Relaxed structures: Im-3m Nb(100) on P63/mmc Hf2S(10-12)

4 cells of Nb(100) on 1 of Hf2S(10-12), with [001] along [1-210]; the film is strained by +2.2% and −0.7% in the plane and −0.8% along its normal. The learned potential PET-MAD placed the film on the substrate, for up to three pairs of terminations. DFT then relaxed up to 6 Å on each side of the interface, with the rest of the substrate held and the rest of the film rigid, and the same atoms of each slab alone.

The interface (20 Hf, 28 Nb and 10 S atoms), relaxed in r2SCAN+rVV10:
58
Lattice="3.3657 0 0 0 13.0809 0 0 0 35.84" pbc="T T F"
S 1.677 4.039 6.603
S 3.362 10.498 6.574
Hf 1.678 8.577 6.688
Hf 3.355 6.025 6.825
Hf 0.004 12.85 7.698
Hf 3.361 2.857 8.186
Hf 3.365 9.836 9.167
S 3.363 5.26 9.278
S 1.686 11.792 9.29
Hf 1.679 7.279 9.373
Hf 1.682 1.175 10.156
Hf 1.681 4.119 10.902
Hf 1.683 11.1 11.784
S 0 0.023 11.872
S 1.683 6.563 11.872
Hf 0 8.567 11.96
Hf 0 2.459 12.83
Hf 0.001 5.413 13.563
S 0.002 7.903 14.443
Hf 0.001 12.415 14.424
S 1.684 1.327 14.466
Hf 1.684 9.92 14.611
Hf 1.684 3.698 15.508
Hf 1.685 6.733 16.021
Hf 1.685 0.575 16.921
S 1.686 9.246 17.078
S 0.002 2.501 17.255
Hf 0.003 11.163 17.524
Hf 0.002 4.973 17.86
Hf 0.003 7.878 18.41
Nb 1.686 2.797 19.353
Nb 1.69 12.806 19.573
Nb 1.688 9.703 19.795
Nb 1.687 6.161 19.919
Nb 0.009 1.343 21.184
Nb 0.007 4.512 21.236
Nb 0.009 11.208 21.286
Nb 0.008 7.902 21.447
Nb 1.694 2.965 22.823
Nb 1.696 12.835 22.856
Nb 1.694 6.229 23.026
Nb 1.695 9.573 22.975
Nb 0.014 1.387 24.55
Nb 0.014 4.658 24.55
Nb 0.014 7.928 24.55
Nb 0.014 11.198 24.55
Nb 1.698 3.023 26.201
Nb 1.698 6.294 26.201
Nb 1.698 9.564 26.201
Nb 1.698 12.834 26.201
Nb 0.013 1.385 27.854
Nb 0.013 4.655 27.854
Nb 0.013 7.925 27.854
Nb 0.013 11.196 27.854
Nb 1.693 3.017 29.303
Nb 1.693 6.287 29.303
Nb 1.693 9.558 29.303
Nb 1.693 12.828 29.303

The slab of P63/mmc Hf2S(10-12) alone (20 Hf and 10 S atoms), relaxed in r2SCAN+rVV10:
30
Lattice="3.3657 0 0 0 13.0809 0 0 0 25.6" pbc="T T F"
S 1.677 4.039 6.816
S 3.362 10.498 6.787
Hf 1.678 8.577 6.901
Hf 3.355 6.025 7.038
Hf 0.004 12.85 7.911
Hf 3.361 2.857 8.399
Hf 3.365 9.836 9.38
S 3.363 5.26 9.491
S 1.686 11.792 9.503
Hf 1.679 7.279 9.586
Hf 1.682 1.175 10.369
Hf 1.681 4.119 11.115
Hf 1.683 11.1 11.998
S 0 0.023 12.085
S 1.683 6.563 12.085
Hf 0 8.567 12.173
Hf 0 2.459 13.043
Hf 3.365 5.4 13.764
S 0 7.864 14.645
Hf 0 12.422 14.606
S 1.683 1.333 14.708
Hf 1.683 9.861 14.794
Hf 1.683 3.718 15.752
Hf 1.683 6.755 16.272
Hf 1.683 0.589 17.152
S 1.684 9.132 17.258
Hf 0.001 11.1 17.392
S 0 2.632 17.514
Hf 3.364 5.154 18.155
Hf 0.002 8.015 18.82

The strained slab of Im-3m Nb(100) alone (28 Nb atoms), relaxed in r2SCAN+rVV10:
28
Lattice="3.3657 0 0 0 13.0809 0 0 0 23.04" pbc="T T F"
Nb 1.707 2.97 6.785
Nb 1.707 6.24 6.785
Nb 1.707 9.511 6.785
Nb 1.707 12.781 6.785
Nb 0.025 1.337 8.208
Nb 0.025 4.607 8.208
Nb 0.025 7.877 8.208
Nb 0.025 11.147 8.208
Nb 1.709 2.973 9.861
Nb 1.709 6.243 9.861
Nb 1.709 9.514 9.861
Nb 1.709 12.784 9.861
Nb 0.027 1.339 11.517
Nb 0.027 4.61 11.517
Nb 0.027 7.88 11.517
Nb 0.027 11.15 11.517
Nb 1.711 2.976 13.167
Nb 1.711 6.246 13.167
Nb 1.711 9.516 13.167
Nb 1.711 12.786 13.167
Nb 0.026 1.337 14.821
Nb 0.026 4.607 14.821
Nb 0.026 7.878 14.821
Nb 0.026 11.148 14.821
Nb 1.706 2.969 16.269
Nb 1.706 6.239 16.269
Nb 1.706 9.51 16.269
Nb 1.706 12.78 16.269

The interface (20 Hf, 28 Nb and 10 S atoms), relaxed in r2SCAN+rVV10:
58
Lattice="3.3657 0 0 0 13.0809 0 0 0 38.4" pbc="T T F"
Hf 1.685 1.569 7.689
S 1.677 4.038 8.267
S 3.363 10.472 8.317
Hf 1.678 8.589 8.421
Hf 3.357 6.069 8.575
Hf 3.365 12.882 9.337
Hf 3.362 2.887 10.004
Hf 3.364 9.801 10.898
S 3.364 5.278 11.014
S 1.682 11.785 11.015
Hf 1.68 7.27 11.116
Hf 1.682 1.167 11.905
Hf 1.683 4.127 12.649
Hf 1.683 11.1 13.518
S 0 0.023 13.606
S 1.683 6.563 13.606
Hf 0 8.567 13.694
Hf 0 2.463 14.548
Hf 3.365 5.428 15.304
Hf 0 12.41 16.144
S 1.683 1.323 16.187
S 3.365 7.885 16.189
Hf 1.682 9.902 16.358
Hf 1.682 3.706 17.201
Hf 1.682 6.792 17.854
Hf 1.681 0.606 18.666
S 1.682 9.203 18.791
S 3.365 2.539 18.933
Hf 3.364 11.129 19.09
Hf 3.365 5.021 19.507
Nb 1.681 2.971 20.953
Nb 1.681 6.633 21.076
Nb 1.681 9.469 21.229
Nb 1.681 12.627 21.21
Nb 3.364 1.371 22.613
Nb 3.364 4.637 22.665
Nb 3.363 7.908 22.802
Nb 3.362 11.156 22.771
Nb 1.681 2.985 24.308
Nb 1.681 6.226 24.344
Nb 1.68 12.843 24.328
Nb 1.679 9.588 24.406
Nb 3.363 1.411 25.974
Nb 3.363 4.681 25.974
Nb 3.363 7.951 25.974
Nb 3.363 11.221 25.974
Nb 1.681 3.047 27.624
Nb 1.681 6.317 27.624
Nb 1.681 9.587 27.624
Nb 1.681 12.857 27.624
Nb 3.362 1.408 29.277
Nb 3.362 4.678 29.277
Nb 3.362 7.949 29.277
Nb 3.362 11.219 29.277
Nb 1.676 3.04 30.726
Nb 1.676 6.311 30.726
Nb 1.676 9.581 30.726
Nb 1.676 12.851 30.726

The slab of P63/mmc Hf2S(10-12) alone (20 Hf and 10 S atoms), relaxed in r2SCAN+rVV10:
30
Lattice="3.3657 0 0 0 13.0809 0 0 0 25.6" pbc="T T F"
Hf 1.685 1.569 6.878
S 1.677 4.038 7.456
S 3.363 10.472 7.506
Hf 1.678 8.589 7.61
Hf 3.357 6.069 7.764
Hf 3.365 12.882 8.526
Hf 3.362 2.887 9.193
Hf 3.364 9.801 10.087
S 3.364 5.278 10.203
S 1.682 11.785 10.204
Hf 1.68 7.27 10.305
Hf 1.682 1.167 11.094
Hf 1.683 4.127 11.838
Hf 1.683 11.1 12.707
S 0 0.023 12.796
S 1.683 6.563 12.796
Hf 0 8.567 12.883
Hf 0 2.463 13.745
Hf 0 5.415 14.504
Hf 0 12.385 15.275
S 1.683 1.3 15.388
S 0 7.868 15.406
Hf 1.683 9.869 15.53
Hf 1.683 3.695 16.408
Hf 1.683 6.745 17.114
Hf 1.683 0.562 17.831
Hf 0 11.118 18.026
S 1.683 9.204 18.101
S 0 2.594 18.183
Hf 0 5.059 18.814

The interface (20 Hf, 28 Nb and 10 S atoms), relaxed in r2SCAN+rVV10:
58
Lattice="3.3657 0 0 0 13.0809 0 0 0 38.4" pbc="T T F"
Hf 1.679 11.808 7.508
Hf 1.689 1.512 8.262
S 1.676 4.009 8.861
Hf 1.676 8.533 9.043
S 3.361 10.516 8.972
Hf 3.355 6.03 9.18
Hf 0 12.908 10.008
Hf 3.363 2.885 10.618
Hf 3.363 9.8 11.525
S 3.364 5.264 11.632
Hf 1.679 7.261 11.73
S 1.682 11.786 11.662
Hf 1.683 1.177 12.546
Hf 1.683 4.127 13.278
Hf 1.683 11.1 14.148
S 0 0.023 14.236
S 1.683 6.563 14.236
Hf 0 8.567 14.324
Hf 0.001 2.465 15.2
Hf 0.002 5.451 15.913
Hf 0 12.42 16.732
S 1.685 1.344 16.887
S 3.364 7.82 16.909
Hf 1.679 9.82 16.88
Hf 1.689 3.826 17.807
Hf 1.683 6.746 18.751
Hf 3.33 11.107 19.289
S 0.008 2.808 19.371
S 1.669 9.173 19.41
Hf 1.692 0.707 19.508
Nb 0.006 5.073 20.699
Nb 0.006 8.401 21.128
Nb 0.029 2.178 21.687
Nb 0.09 12.042 21.655
Nb 1.7 6.763 22.578
Nb 1.714 3.752 22.95
Nb 1.738 10.098 22.889
Nb 1.727 0.425 23.127
Nb 0.031 8.461 24.4
Nb 0.035 5.298 24.487
Nb 0.052 11.702 24.641
Nb 0.036 2.001 24.688
Nb 1.725 0.307 26.188
Nb 1.725 3.577 26.188
Nb 1.725 6.847 26.188
Nb 1.725 10.118 26.188
Nb 0.043 1.943 27.838
Nb 0.043 5.213 27.838
Nb 0.043 8.483 27.838
Nb 0.043 11.754 27.838
Nb 1.723 0.304 29.492
Nb 1.723 3.575 29.492
Nb 1.723 6.845 29.492
Nb 1.723 10.115 29.492
Nb 0.038 1.937 30.94
Nb 0.038 5.207 30.94
Nb 0.038 8.477 30.94
Nb 0.038 11.747 30.94

The slab of P63/mmc Hf2S(10-12) alone (20 Hf and 10 S atoms), relaxed in r2SCAN+rVV10:
30
Lattice="3.3657 0 0 0 13.0809 0 0 0 25.6" pbc="T T F"
Hf 1.679 11.808 6.784
Hf 1.689 1.512 7.538
S 1.676 4.009 8.136
S 3.361 10.516 8.247
Hf 1.676 8.533 8.319
Hf 3.355 6.03 8.455
Hf 0 12.908 9.284
Hf 3.363 2.885 9.893
Hf 3.363 9.8 10.8
S 3.364 5.264 10.907
S 1.682 11.786 10.937
Hf 1.679 7.261 11.005
Hf 1.683 1.177 11.822
Hf 1.683 4.127 12.554
Hf 1.683 11.1 13.423
S 0 0.023 13.511
S 1.683 6.563 13.511
Hf 0 8.567 13.599
Hf 0 2.459 14.473
Hf 0 5.402 15.212
Hf 0 12.389 15.991
S 1.683 1.329 16.11
S 0 7.84 16.098
Hf 1.683 9.825 16.258
Hf 1.683 3.73 17.212
Hf 1.683 6.85 17.702
Hf 1.683 0.567 18.561
Hf 0 11.082 18.698
S 0 2.536 18.858
S 1.683 9.157 18.865
